Relaxed structures: Fm-3m Li2O(111) on 4H SiC(11-20)

6 cells of Li2O(111) on 1 of SiC(11-20), with [1-21] along [1-100]; the film is strained by +3.9% and −4.8% in the plane and +0.5% along its normal. The learned potential PET-MAD placed the film on the substrate, for up to three pairs of terminations. DFT then relaxed up to 6 Å on each side of the interface, with the rest of the substrate held and the rest of the film rigid, and the same atoms of each slab alone.

The strained slab of Fm-3m Li2O(111) alone (84 Li and 42 O atoms), relaxed in r2SCAN+rVV10:
126
Lattice="5.3243 0 0 0 10.0628 0 0 0 30.24" pbc="T T F"
Li 3.951 1.098 6.56
Li 1.289 2.775 6.56
Li 3.951 4.452 6.56
Li 1.289 6.129 6.56
Li 3.951 7.806 6.56
Li 1.289 9.483 6.56
O 0.39 1.098 7.193
O 3.052 2.775 7.193
O 0.39 4.453 7.193
O 3.052 6.13 7.193
O 0.39 7.807 7.193
O 3.052 9.484 7.193
Li 2.165 1.098 7.864
Li 4.827 2.775 7.864
Li 2.165 4.452 7.864
Li 4.827 6.13 7.864
Li 2.165 7.807 7.864
Li 4.827 9.484 7.864
Li 0.352 1.099 9.174
Li 3.014 2.776 9.174
Li 0.352 4.453 9.174
Li 3.014 6.13 9.174
Li 0.352 7.807 9.174
Li 3.014 9.484 9.174
O 2.129 1.099 9.837
O 4.791 2.776 9.837
O 2.129 4.453 9.837
O 4.791 6.13 9.837
O 2.129 7.808 9.837
O 4.791 9.485 9.837
Li 3.907 1.099 10.501
Li 1.244 2.776 10.501
Li 3.907 4.453 10.501
Li 1.244 6.13 10.501
Li 3.907 7.807 10.501
Li 1.244 9.485 10.501
Li 2.094 1.1 11.807
Li 4.756 2.777 11.807
Li 2.094 4.454 11.807
Li 4.756 6.131 11.807
Li 2.094 7.809 11.807
Li 4.756 9.486 11.807
O 3.877 1.099 12.471
O 1.215 2.776 12.471
O 3.877 4.453 12.471
O 1.215 6.13 12.471
O 3.877 7.807 12.471
O 1.215 9.484 12.471
Li 0.335 1.1 13.137
Li 2.997 2.777 13.137
Li 0.335 4.454 13.137
Li 2.997 6.131 13.137
Li 0.335 7.808 13.137
Li 2.997 9.486 13.137
Li 3.869 1.1 14.454
Li 1.207 2.777 14.454
Li 3.869 4.454 14.454
Li 1.207 6.131 14.454
Li 3.869 7.809 14.454
Li 1.207 9.486 14.454
O 0.328 1.099 15.119
O 2.99 2.776 15.119
O 0.328 4.453 15.119
O 2.99 6.13 15.119
O 0.328 7.807 15.119
O 2.99 9.484 15.119
Li 2.109 1.1 15.784
Li 4.771 2.777 15.784
Li 2.109 4.454 15.784
Li 4.771 6.131 15.784
Li 2.109 7.808 15.784
Li 4.771 9.486 15.784
Li 0.319 1.1 17.102
Li 2.981 2.777 17.102
Li 0.319 4.454 17.102
Li 2.981 6.131 17.102
Li 0.319 7.809 17.102
Li 2.981 9.486 17.102
O 2.102 1.099 17.766
O 4.765 2.776 17.766
O 2.102 4.453 17.766
O 4.765 6.13 17.766
O 2.102 7.807 17.766
O 4.765 9.484 17.766
Li 3.884 1.1 18.432
Li 1.222 2.777 18.432
Li 3.884 4.454 18.432
Li 1.222 6.131 18.432
Li 3.884 7.808 18.432
Li 1.222 9.486 18.432
Li 2.074 1.099 19.733
Li 4.736 2.776 19.733
Li 2.074 4.453 19.733
Li 4.736 6.13 19.733
Li 2.074 7.807 19.733
Li 4.736 9.484 19.733
O 3.856 1.099 20.385
O 1.194 2.776 20.385
O 3.856 4.453 20.385
O 1.194 6.13 20.385
O 3.856 7.808 20.385
O 1.194 9.485 20.385
Li 0.302 1.098 21.049
Li 2.964 2.775 21.049
Li 0.302 4.453 21.049
Li 2.964 6.13 21.049
Li 0.302 7.807 21.049
Li 2.964 9.484 21.049
Li 3.815 1.101 22.354
Li 1.153 2.778 22.354
Li 3.815 4.455 22.354
Li 1.153 6.132 22.354
Li 3.815 7.809 22.354
Li 1.153 9.486 22.354
O 0.266 1.098 23.018
O 2.928 2.775 23.018
O 0.266 4.453 23.018
O 2.928 6.13 23.018
O 0.266 7.807 23.018
O 2.928 9.484 23.018
Li 2.022 1.099 23.654
Li 4.684 2.776 23.654
Li 2.022 4.453 23.654
Li 4.684 6.13 23.654
Li 2.022 7.807 23.654
Li 4.684 9.485 23.654
